Relaxed structures: Fm-3m CaS(100) on P4/nmm ThOS(001)

5 cells of CaS(100) on 5 of ThOS(001), with [03-1] along [120]; the film is strained by −1.3% and −1.3% in the plane and +0.7% along its normal. The learned potential PET-MAD placed the film on the substrate, for up to three pairs of terminations. DFT then relaxed up to 6 Å on each side of the interface, with the rest of the substrate held and the rest of the film rigid, and the same atoms of each slab alone.

The interface (35 Ca, 40 O, 75 S and 40 Th atoms), relaxed in r2SCAN+rVV10:
190
Lattice="3.9669 7.9338 0 -7.9338 3.9669 0 0 0 60.48" pbc="T T F"
S -5.957 3.97 7.489
S -1.99 3.97 7.489
S 1.977 3.97 7.489
S -1.99 7.937 7.489
S 1.977 7.937 7.489
Th -0.001 1.981 8.618
Th -3.968 5.948 8.618
Th -0.001 5.948 8.618
Th -3.968 9.915 8.618
Th -0.001 9.915 8.618
O -1.981 1.984 9.949
O -7.931 3.967 9.948
O -3.965 3.967 9.948
O 0.002 3.967 9.948
O -5.948 5.951 9.949
O -1.981 5.951 9.949
O 1.986 5.951 9.949
O -3.965 7.934 9.948
O 0.002 7.934 9.948
O -1.981 9.918 9.949
Th -5.95 3.969 11.289
Th -1.983 3.969 11.289
Th 1.984 3.969 11.289
Th -1.983 7.935 11.289
Th 1.984 7.935 11.289
S -3.967 1.983 12.376
S 0 1.983 12.376
S -3.967 5.95 12.376
S 0 5.95 12.376
S -3.967 9.917 12.376
S -5.95 3.967 14.252
S -1.983 3.967 14.252
S 1.983 3.967 14.252
S -1.983 7.934 14.252
S 1.983 7.934 14.252
Th -3.967 1.983 15.34
Th 0 1.983 15.34
Th -3.967 5.95 15.34
Th 0 5.95 15.34
Th -3.967 9.917 15.34
O 0 0 16.691
O -1.983 1.983 16.691
O -3.967 3.967 16.691
O 0 3.967 16.691
O -5.95 5.95 16.691
O -1.983 5.95 16.691
O 1.983 5.95 16.691
O -3.967 7.934 16.691
O 0 7.934 16.691
O -1.983 9.917 16.691
Th -5.95 3.967 18.042
Th -1.983 3.967 18.042
Th 1.983 3.967 18.042
Th -1.983 7.934 18.042
Th 1.983 7.934 18.042
S -3.967 1.983 19.129
S 0 1.983 19.129
S -3.967 5.95 19.129
S 0 5.95 19.129
S -3.967 9.917 19.129
S -5.95 3.967 21.005
S -1.983 3.967 21.005
S 1.983 3.967 21.005
S -1.983 7.934 21.005
S 1.983 7.934 21.005
Th -3.967 1.983 22.093
Th 0 1.983 22.093
Th -3.967 5.95 22.093
Th 0 5.95 22.093
Th -3.967 9.917 22.093
O 0 0 23.444
O -1.983 1.983 23.444
O -3.967 3.967 23.444
O 0 3.967 23.444
O -5.95 5.95 23.444
O -1.983 5.95 23.444
O 1.983 5.95 23.444
O -3.967 7.934 23.444
O 0 7.934 23.444
O -1.983 9.917 23.444
Th -5.95 3.967 24.795
Th -1.983 3.967 24.795
Th 1.983 3.967 24.795
Th -1.983 7.934 24.795
Th 1.983 7.934 24.795
S -3.967 1.983 25.882
S 0 1.983 25.882
S -3.967 5.95 25.882
S 0 5.95 25.882
S -3.967 9.917 25.882
S -5.95 3.967 27.758
S -1.983 3.967 27.758
S 1.983 3.967 27.758
S -1.983 7.934 27.758
S 1.983 7.934 27.758
Th 0.004 1.976 28.842
Th -3.971 5.958 28.842
Th 0.008 5.954 28.842
Th -0.008 9.914 28.842
Th -3.967 9.918 28.859
O -0.005 0.011 30.167
O -1.997 1.992 30.208
O -3.958 3.981 30.209
O -0.009 3.954 30.209
O -1.97 5.942 30.21
O 1.973 5.945 30.169
O -5.951 5.951 30.194
O -3.962 7.922 30.168
O 0 7.933 30.194
O -1.972 9.922 30.167
Th -5.959 3.967 31.549
Th -1.984 3.966 31.495
Th -5.942 7.934 31.547
Th -1.983 7.943 31.547
Th 1.983 7.926 31.549
S -3.963 9.918 32.579
S -0.008 1.899 32.698
S 0.085 5.946 32.701
S -3.965 6.033 32.699
S -0.082 9.922 32.696
Ca 0.355 0.787 35.848
S 0.785 3.572 35.786
S -4.811 4.325 35.777
Ca 1.149 6.315 35.846
S -1.635 6.746 35.782
Ca -4.379 7.11 35.848
S 1.579 9.084 35.782
Ca -2.013 3.947 35.947
Ca -1.208 9.515 35.85
S -3.997 9.897 35.917
S 0.366 0.788 38.677
Ca 0.78 3.555 38.662
S -2.014 3.948 38.68
Ca -4.806 4.342 38.661
S 1.147 6.327 38.677
Ca -1.619 6.741 38.662
S -4.391 7.108 38.677
Ca 1.561 9.089 38.662
S -1.206 9.504 38.676
Ca -3.997 9.898 38.681
Ca 0.367 0.775 41.522
S 0.764 3.551 41.522
Ca -2.013 3.948 41.522
S -4.79 4.345 41.522
Ca 1.161 6.328 41.522
S -1.616 6.725 41.522
Ca -4.393 7.122 41.522
S 1.557 9.105 41.522
Ca -1.219 9.502 41.522
S -3.996 9.899 41.522
S 0.367 0.775 44.383
Ca 0.764 3.551 44.383
S -2.013 3.948 44.383
Ca -4.79 4.345 44.383
S 1.161 6.328 44.383
Ca -1.616 6.725 44.383
S -4.393 7.122 44.383
Ca 1.557 9.105 44.383
S -1.219 9.502 44.383
Ca -3.996 9.899 44.383
Ca 0.367 0.775 47.245
S 0.764 3.551 47.245
Ca -2.013 3.948 47.245
S -4.79 4.345 47.245
Ca 1.161 6.328 47.245
S -1.616 6.725 47.245
Ca -4.393 7.122 47.245
S 1.557 9.105 47.245
Ca -1.219 9.502 47.245
S -3.996 9.899 47.245
S 0.369 0.774 50.079
Ca 0.767 3.55 50.114
S -2.011 3.947 50.079
Ca -4.787 4.343 50.114
S 1.163 6.327 50.079
Ca -1.613 6.723 50.114
S -4.391 7.121 50.079
Ca 1.561 9.104 50.114
S -1.217 9.501 50.079
Ca -3.993 9.897 50.114
Ca 0.373 0.772 52.886
Ca -2.007 3.945 52.886
Ca 1.166 6.325 52.886
Ca -4.388 7.119 52.886
Ca -1.214 9.499 52.886
S 0.769 3.55 52.968
S -4.784 4.343 52.968
S -1.611 6.723 52.968
S 1.563 9.104 52.968
S -3.991 9.897 52.968

The strained slab of Fm-3m CaS(100) alone (35 Ca and 35 S atoms), relaxed in r2SCAN+rVV10:
70
Lattice="3.9669 7.9338 0 -7.9338 3.9669 0 0 0 30.24" pbc="T T F"
S 0.765 3.552 6.533
S -4.789 4.345 6.533
S -1.615 6.726 6.533
S 1.558 9.106 6.533
S -3.995 9.899 6.533
Ca 0.368 0.775 6.628
Ca -2.012 3.949 6.628
Ca 1.162 6.329 6.628
Ca -4.392 7.122 6.628
Ca -1.219 9.502 6.628
S 0.367 0.776 9.419
Ca 0.764 3.553 9.397
S -2.013 3.95 9.418
Ca -4.79 4.346 9.397
S 1.16 6.33 9.418
Ca -1.617 6.726 9.397
S -4.394 7.123 9.418
Ca 1.557 9.106 9.397
S -1.22 9.503 9.418
Ca -3.997 9.9 9.397
Ca 0.365 0.777 12.259
S 0.762 3.554 12.259
Ca -2.015 3.951 12.259
S -4.792 4.347 12.259
Ca 1.159 6.331 12.259
S -1.618 6.727 12.259
Ca -4.395 7.124 12.259
S 1.555 9.108 12.259
Ca -1.222 9.504 12.259
S -3.998 9.901 12.259
S 0.365 0.777 15.12
Ca 0.762 3.554 15.12
S -2.015 3.951 15.12
Ca -4.792 4.347 15.12
S 1.159 6.331 15.12
Ca -1.618 6.727 15.12
S -4.395 7.124 15.12
Ca 1.555 9.108 15.12
S -1.222 9.504 15.12
Ca -3.998 9.901 15.12
Ca 0.365 0.777 17.982
S 0.762 3.554 17.982
Ca -2.015 3.951 17.982
S -4.792 4.347 17.982
Ca 1.159 6.331 17.982
S -1.618 6.727 17.982
Ca -4.395 7.124 17.982
S 1.555 9.108 17.982
Ca -1.222 9.504 17.982
S -3.998 9.901 17.982
S 0.367 0.776 20.816
S -2.013 3.95 20.816
S 1.161 6.33 20.816
S -4.393 7.123 20.816
S -1.219 9.503 20.816
Ca 0.765 3.552 20.851
Ca -4.789 4.346 20.851
Ca -1.615 6.726 20.851
Ca 1.558 9.106 20.851
Ca -3.995 9.899 20.851
Ca 0.371 0.774 23.623
Ca -2.01 3.948 23.623
Ca 1.164 6.328 23.623
Ca -4.39 7.121 23.623
Ca -1.216 9.502 23.623
S 0.767 3.553 23.705
S -4.786 4.346 23.705
S -1.613 6.726 23.705
S 1.561 9.106 23.705
S -3.993 9.899 23.705
